Relaxed structures from a DFT study of Ru(CH3)Cp(CO)2 adsorbed on Ru(0001)

They can include metastable forms and reference structures, such as a clean host or a free molecule. Learned potentials proposed many of the starting structures, and made any amorphous part.

A slab (C8H8O2Ru101), relaxed in rev-vdW-DF2 with the first 50 atoms held:
119
Lattice="13.5531 0 0 -6.7765 11.7373 0 0 0 25" pbc="T T F"
Ru 0 1.565 6
Ru 2.711 1.565 6
Ru 5.421 1.565 6
Ru 8.132 1.565 6
Ru 10.842 1.565 6
Ru -1.355 3.912 6
Ru 1.355 3.912 6
Ru 4.066 3.912 6
Ru 6.777 3.912 6
Ru 9.487 3.912 6
Ru -2.711 6.26 6
Ru 0 6.26 6
Ru 2.711 6.26 6
Ru 5.421 6.26 6
Ru 8.132 6.26 6
Ru -4.066 8.607 6
Ru -1.355 8.607 6
Ru 1.355 8.607 6
Ru 4.066 8.607 6
Ru 6.776 8.607 6
Ru -5.421 10.955 6
Ru -2.711 10.955 6
Ru 0 10.955 6
Ru 2.711 10.955 6
Ru 5.421 10.955 6
Ru 1.355 0.782 8.138
Ru 4.066 0.782 8.138
Ru 6.777 0.782 8.138
Ru 9.487 0.782 8.138
Ru 12.198 0.782 8.138
Ru 0 3.13 8.138
Ru 2.711 3.13 8.138
Ru 5.421 3.13 8.138
Ru 8.132 3.13 8.138
Ru 10.843 3.13 8.138
Ru -1.355 5.477 8.138
Ru 1.355 5.477 8.138
Ru 4.066 5.477 8.138
Ru 6.777 5.477 8.138
Ru 9.487 5.477 8.138
Ru -2.711 7.825 8.138
Ru 0 7.825 8.138
Ru 2.711 7.825 8.138
Ru 5.421 7.825 8.138
Ru 8.132 7.825 8.138
Ru -4.066 10.172 8.138
Ru -1.355 10.172 8.138
Ru 1.355 10.172 8.138
Ru 4.066 10.172 8.138
Ru 6.777 10.172 8.138
Ru 0.008 1.571 10.273
Ru 2.709 1.56 10.278
Ru 5.418 1.565 10.27
Ru 8.127 1.566 10.275
Ru 10.842 1.572 10.27
Ru -1.355 3.917 10.267
Ru 1.355 3.917 10.277
Ru 4.063 3.911 10.275
Ru 6.774 3.909 10.275
Ru 9.49 3.914 10.277
Ru -2.707 6.26 10.266
Ru 0.003 6.262 10.274
Ru 2.714 6.266 10.277
Ru 5.42 6.251 10.262
Ru 8.137 6.258 10.27
Ru -4.058 8.612 10.273
Ru -1.352 8.605 10.277
Ru 1.359 8.609 10.276
Ru 4.074 8.614 10.259
Ru 6.763 8.617 10.282
Ru -5.439 10.945 10.295
Ru 5.422 10.937 10.283
Ru -2.716 10.955 10.278
Ru -0.004 10.953 10.274
Ru 2.701 10.96 10.263
Ru 1.386 0.793 12.339
Ru 4.063 0.78 12.34
Ru 6.773 0.78 12.338
Ru 9.443 0.803 12.323
Ru 12.203 0.852 12.346
Ru 2.71 3.129 12.342
Ru 5.418 3.127 12.338
Ru 8.134 3.129 12.337
Ru 0.017 3.161 12.328
Ru 10.827 3.155 12.33
Ru 6.775 5.429 12.322
Ru -1.35 5.479 12.345
Ru 1.359 5.473 12.337
Ru 4.065 5.461 12.332
Ru 9.503 5.452 12.33
Ru -2.676 7.825 12.331
Ru -0.004 7.829 12.338
Ru 8.2 7.792 12.349
Ru -4.041 10.191 12.34
Ru -1.357 10.172 12.342
Ru 1.338 10.182 12.333
Ru 2.726 7.835 12.358
Ru 5.416 7.757 12.416
Ru 4.006 10.196 12.413
Ru 6.774 10.171 12.5
C 6.747 8.301 13.945
C 5.19 11.065 13.93
O 11.986 0.475 14.446
O 7.756 7.752 14.453
H 2.372 7.734 14.585
Ru 5.199 9.25 14.766
H -5.939 10.579 15.118
C 3.156 8.138 15.243
H 4.515 6.376 15.529
H 2.437 10.231 15.619
C 4.24 7.393 15.802
C 3.139 9.433 15.85
C 6.866 10.198 15.823
H 6.462 11.034 16.403
H 7.33 9.439 16.461
C 4.908 8.227 16.735
C 4.22 9.499 16.765
H 5.764 7.945 17.342
H 4.467 10.345 17.399

A slab (C8H8O2Ru101), relaxed in rev-vdW-DF2 with the first 50 atoms held:
119
Lattice="13.5531 0 0 -6.7765 11.7373 0 0 0 25" pbc="T T F"
Ru 0 1.565 6
Ru 2.711 1.565 6
Ru 5.421 1.565 6
Ru 8.132 1.565 6
Ru 10.842 1.565 6
Ru -1.355 3.912 6
Ru 1.355 3.912 6
Ru 4.066 3.912 6
Ru 6.777 3.912 6
Ru 9.487 3.912 6
Ru -2.711 6.26 6
Ru 0 6.26 6
Ru 2.711 6.26 6
Ru 5.421 6.26 6
Ru 8.132 6.26 6
Ru -4.066 8.607 6
Ru -1.355 8.607 6
Ru 1.355 8.607 6
Ru 4.066 8.607 6
Ru 6.776 8.607 6
Ru -5.421 10.955 6
Ru -2.711 10.955 6
Ru 0 10.955 6
Ru 2.711 10.955 6
Ru 5.421 10.955 6
Ru 1.355 0.782 8.138
Ru 4.066 0.782 8.138
Ru 6.777 0.782 8.138
Ru 9.487 0.782 8.138
Ru 12.198 0.782 8.138
Ru 0 3.13 8.138
Ru 2.711 3.13 8.138
Ru 5.421 3.13 8.138
Ru 8.132 3.13 8.138
Ru 10.843 3.13 8.138
Ru -1.355 5.477 8.138
Ru 1.355 5.477 8.138
Ru 4.066 5.477 8.138
Ru 6.777 5.477 8.138
Ru 9.487 5.477 8.138
Ru -2.711 7.825 8.138
Ru 0 7.825 8.138
Ru 2.711 7.825 8.138
Ru 5.421 7.825 8.138
Ru 8.132 7.825 8.138
Ru -4.066 10.172 8.138
Ru -1.355 10.172 8.138
Ru 1.355 10.172 8.138
Ru 4.066 10.172 8.138
Ru 6.777 10.172 8.138
Ru 8.149 1.568 10.238
Ru 0 1.566 10.281
Ru 2.705 1.561 10.292
Ru 5.407 1.576 10.258
Ru 10.845 1.563 10.272
Ru -1.357 3.915 10.277
Ru 1.358 3.913 10.274
Ru 4.067 3.914 10.277
Ru 6.776 3.903 10.282
Ru 9.484 3.914 10.277
Ru -2.713 6.258 10.273
Ru -0.002 6.26 10.276
Ru 2.705 6.261 10.279
Ru 5.422 6.263 10.276
Ru 8.131 6.26 10.273
Ru -4.069 8.608 10.278
Ru -1.356 8.607 10.275
Ru 1.357 8.617 10.288
Ru 4.069 8.604 10.279
Ru 6.779 8.604 10.269
Ru -5.425 10.952 10.274
Ru -2.714 10.959 10.277
Ru -0.003 10.958 10.263
Ru 2.701 10.961 10.271
Ru 5.424 10.951 10.276
Ru 1.336 0.776 12.339
Ru 12.232 0.8 12.332
Ru -0.008 3.131 12.341
Ru 2.702 3.142 12.338
Ru 10.862 3.131 12.331
Ru 5.406 3.166 12.331
Ru -1.359 5.475 12.343
Ru 1.354 5.474 12.342
Ru 4.067 5.479 12.342
Ru 6.768 5.48 12.341
Ru 9.483 5.474 12.336
Ru -2.711 7.822 12.336
Ru 0.002 7.816 12.339
Ru 2.713 7.78 12.337
Ru 5.437 7.803 12.335
Ru 8.136 7.819 12.344
Ru -1.379 10.111 12.326
Ru -4.084 10.158 12.339
Ru 6.795 10.165 12.336
Ru 4.036 0.79 12.374
Ru 6.753 0.782 12.381
Ru 9.473 0.83 12.409
Ru 8.136 3.143 12.35
Ru 4.113 10.144 12.362
Ru 1.316 10.153 12.439
C 2.593 10.975 13.861
C 6.013 0.506 14.176
O 3.579 10.423 14.435
O 4.891 0.503 14.652
Ru 7.961 0.465 14.786
H 8.368 3.559 14.838
H 0.213 9.583 14.861
H 10.553 1.99 15.171
C 8.424 2.654 15.451
C 9.585 1.84 15.646
C 0.508 10.304 15.635
H 1.346 9.888 16.208
C 7.375 2.124 16.26
H 6.359 2.508 16.319
H -0.36 10.501 16.277
C 9.256 0.806 16.576
H 9.927 0.03 16.932
C 7.886 0.994 16.959
H 7.333 0.382 17.665

A slab (C8H8O2Ru101), relaxed in rev-vdW-DF2 with the first 50 atoms held:
119
Lattice="13.5531 0 0 -6.7765 11.7373 0 0 0 25" pbc="T T F"
Ru 0 1.565 6
Ru 2.711 1.565 6
Ru 5.421 1.565 6
Ru 8.132 1.565 6
Ru 10.842 1.565 6
Ru -1.355 3.912 6
Ru 1.355 3.912 6
Ru 4.066 3.912 6
Ru 6.777 3.912 6
Ru 9.487 3.912 6
Ru -2.711 6.26 6
Ru 0 6.26 6
Ru 2.711 6.26 6
Ru 5.421 6.26 6
Ru 8.132 6.26 6
Ru -4.066 8.607 6
Ru -1.355 8.607 6
Ru 1.355 8.607 6
Ru 4.066 8.607 6
Ru 6.776 8.607 6
Ru -5.421 10.955 6
Ru -2.711 10.955 6
Ru 0 10.955 6
Ru 2.711 10.955 6
Ru 5.421 10.955 6
Ru 1.355 0.782 8.138
Ru 4.066 0.782 8.138
Ru 6.777 0.782 8.138
Ru 9.487 0.782 8.138
Ru 12.198 0.782 8.138
Ru 0 3.13 8.138
Ru 2.711 3.13 8.138
Ru 5.421 3.13 8.138
Ru 8.132 3.13 8.138
Ru 10.843 3.13 8.138
Ru -1.355 5.477 8.138
Ru 1.355 5.477 8.138
Ru 4.066 5.477 8.138
Ru 6.777 5.477 8.138
Ru 9.487 5.477 8.138
Ru -2.711 7.825 8.138
Ru 0 7.825 8.138
Ru 2.711 7.825 8.138
Ru 5.421 7.825 8.138
Ru 8.132 7.825 8.138
Ru -4.066 10.172 8.138
Ru -1.355 10.172 8.138
Ru 1.355 10.172 8.138
Ru 4.066 10.172 8.138
Ru 6.777 10.172 8.138
Ru 0.004 1.568 10.28
Ru 2.71 1.563 10.27
Ru 5.419 1.561 10.277
Ru 8.13 1.566 10.275
Ru 10.837 1.564 10.276
Ru -1.364 3.901 10.268
Ru 1.353 3.916 10.27
Ru 4.067 3.913 10.271
Ru 6.774 3.914 10.273
Ru 9.486 3.915 10.272
Ru -2.716 6.268 10.296
Ru 0.002 6.26 10.268
Ru 2.707 6.262 10.276
Ru 5.422 6.257 10.273
Ru 8.13 6.26 10.278
Ru -4.063 8.6 10.296
Ru -1.354 8.611 10.276
Ru 1.36 8.604 10.257
Ru 4.066 8.605 10.274
Ru 6.777 8.606 10.272
Ru -5.438 10.955 10.268
Ru -2.711 10.959 10.268
Ru 0 10.96 10.257
Ru 2.707 10.953 10.281
Ru 5.417 10.951 10.275
Ru 1.337 0.803 12.329
Ru 4.077 0.826 12.328
Ru 6.778 0.804 12.335
Ru 9.485 0.781 12.341
Ru 12.192 0.78 12.336
Ru 0.013 3.105 12.329
Ru 2.709 3.128 12.336
Ru 5.42 3.131 12.339
Ru 8.13 3.126 12.339
Ru 10.826 3.108 12.332
Ru 1.401 5.465 12.328
Ru 4.067 5.474 12.341
Ru 6.778 5.476 12.34
Ru 9.452 5.467 12.34
Ru 2.735 7.815 12.336
Ru 5.418 7.822 12.341
Ru 8.104 7.8 12.34
Ru 1.357 10.17 12.339
Ru 4.066 10.169 12.34
Ru 6.749 10.17 12.332
Ru -1.361 5.414 12.355
Ru -2.702 7.83 12.422
Ru 0.03 7.83 12.439
Ru -4.128 10.2 12.352
Ru -1.336 10.195 12.44
C -0.898 6.914 14.012
C -2.605 9.836 14.004
O -0.965 5.764 14.483
O -3.636 10.343 14.483
Ru -1.122 8.747 14.8
H 1.744 10.051 14.794
H -3.607 7.476 14.924
C 0.915 9.754 15.444
H -0.354 11.6 15.506
C -2.856 7.74 15.681
C -0.171 10.584 15.851
H 1.448 7.64 15.974
C 0.783 8.491 16.098
H -2.505 6.824 16.168
H -3.307 8.438 16.395
C -0.992 9.834 16.741
C -0.391 8.533 16.899
H -1.893 10.191 17.231
H -0.76 7.731 17.531

A slab (C8H8O2Ru101), relaxed in rev-vdW-DF2 with the first 50 atoms held:
119
Lattice="13.5531 0 0 -6.7765 11.7373 0 0 0 25" pbc="T T F"
Ru 0 1.565 6
Ru 2.711 1.565 6
Ru 5.421 1.565 6
Ru 8.132 1.565 6
Ru 10.842 1.565 6
Ru -1.355 3.912 6
Ru 1.355 3.912 6
Ru 4.066 3.912 6
Ru 6.777 3.912 6
Ru 9.487 3.912 6
Ru -2.711 6.26 6
Ru 0 6.26 6
Ru 2.711 6.26 6
Ru 5.421 6.26 6
Ru 8.132 6.26 6
Ru -4.066 8.607 6
Ru -1.355 8.607 6
Ru 1.355 8.607 6
Ru 4.066 8.607 6
Ru 6.776 8.607 6
Ru -5.421 10.955 6
Ru -2.711 10.955 6
Ru 0 10.955 6
Ru 2.711 10.955 6
Ru 5.421 10.955 6
Ru 1.355 0.782 8.138
Ru 4.066 0.782 8.138
Ru 6.777 0.782 8.138
Ru 9.487 0.782 8.138
Ru 12.198 0.782 8.138
Ru 0 3.13 8.138
Ru 2.711 3.13 8.138
Ru 5.421 3.13 8.138
Ru 8.132 3.13 8.138
Ru 10.843 3.13 8.138
Ru -1.355 5.477 8.138
Ru 1.355 5.477 8.138
Ru 4.066 5.477 8.138
Ru 6.777 5.477 8.138
Ru 9.487 5.477 8.138
Ru -2.711 7.825 8.138
Ru 0 7.825 8.138
Ru 2.711 7.825 8.138
Ru 5.421 7.825 8.138
Ru 8.132 7.825 8.138
Ru -4.066 10.172 8.138
Ru -1.355 10.172 8.138
Ru 1.355 10.172 8.138
Ru 4.066 10.172 8.138
Ru 6.777 10.172 8.138
Ru 5.417 10.97 10.229
Ru -0.01 1.561 10.281
Ru 2.712 1.568 10.277
Ru 5.423 1.568 10.273
Ru 8.133 1.565 10.278
Ru 10.845 1.555 10.286
Ru -1.357 3.915 10.269
Ru 1.354 3.912 10.276
Ru 4.065 3.911 10.273
Ru 6.772 3.916 10.278
Ru 9.488 3.916 10.279
Ru -2.71 6.259 10.273
Ru -0.003 6.259 10.276
Ru 2.705 6.26 10.278
Ru 5.421 6.261 10.278
Ru 8.136 6.259 10.286
Ru -4.066 8.602 10.275
Ru -1.359 8.604 10.276
Ru 1.355 8.609 10.271
Ru 4.068 8.619 10.281
Ru 6.773 8.613 10.272
Ru -5.418 10.956 10.262
Ru -2.708 10.954 10.281
Ru -0.002 10.954 10.285
Ru 2.71 10.952 10.271
Ru 1.391 0.799 12.329
Ru 4.063 0.781 12.342
Ru 6.772 0.787 12.338
Ru 9.458 0.817 12.337
Ru 0.004 3.139 12.33
Ru 2.705 3.126 12.341
Ru 5.421 3.134 12.34
Ru 8.138 3.127 12.34
Ru 10.836 3.14 12.336
Ru -1.353 5.473 12.345
Ru 1.352 5.476 12.339
Ru 4.066 5.473 12.337
Ru 6.771 5.454 12.337
Ru 9.499 5.46 12.338
Ru -2.693 7.821 12.339
Ru -0.007 7.82 12.34
Ru 2.692 7.786 12.332
Ru 5.383 7.78 12.337
Ru -4.03 10.193 12.324
Ru -1.362 10.17 12.339
Ru 1.317 10.179 12.342
Ru 12.201 0.77 12.38
Ru 8.147 7.807 12.377
Ru 6.796 10.197 12.4
Ru 4.038 10.153 12.493
C 6.972 9.277 14.143
C 3.383 10.251 14.295
O 7.713 8.38 14.541
H -1.029 1.958 14.706
Ru 5.565 10.54 14.806
H 4.87 7.841 14.895
O 2.494 10.244 15.086
H 1.181 0.477 15.276
C 12.561 1.066 15.332
C 0.182 0.315 15.681
C 5.031 8.606 15.676
H 10.438 0.859 16.031
C 11.473 0.531 16.09
H 4.101 8.712 16.245
H 5.857 8.279 16.318
C 6.599 11.081 16.669
C 5.192 11.221 16.912
H 7.273 10.382 17.157
H 4.598 10.623 17.598
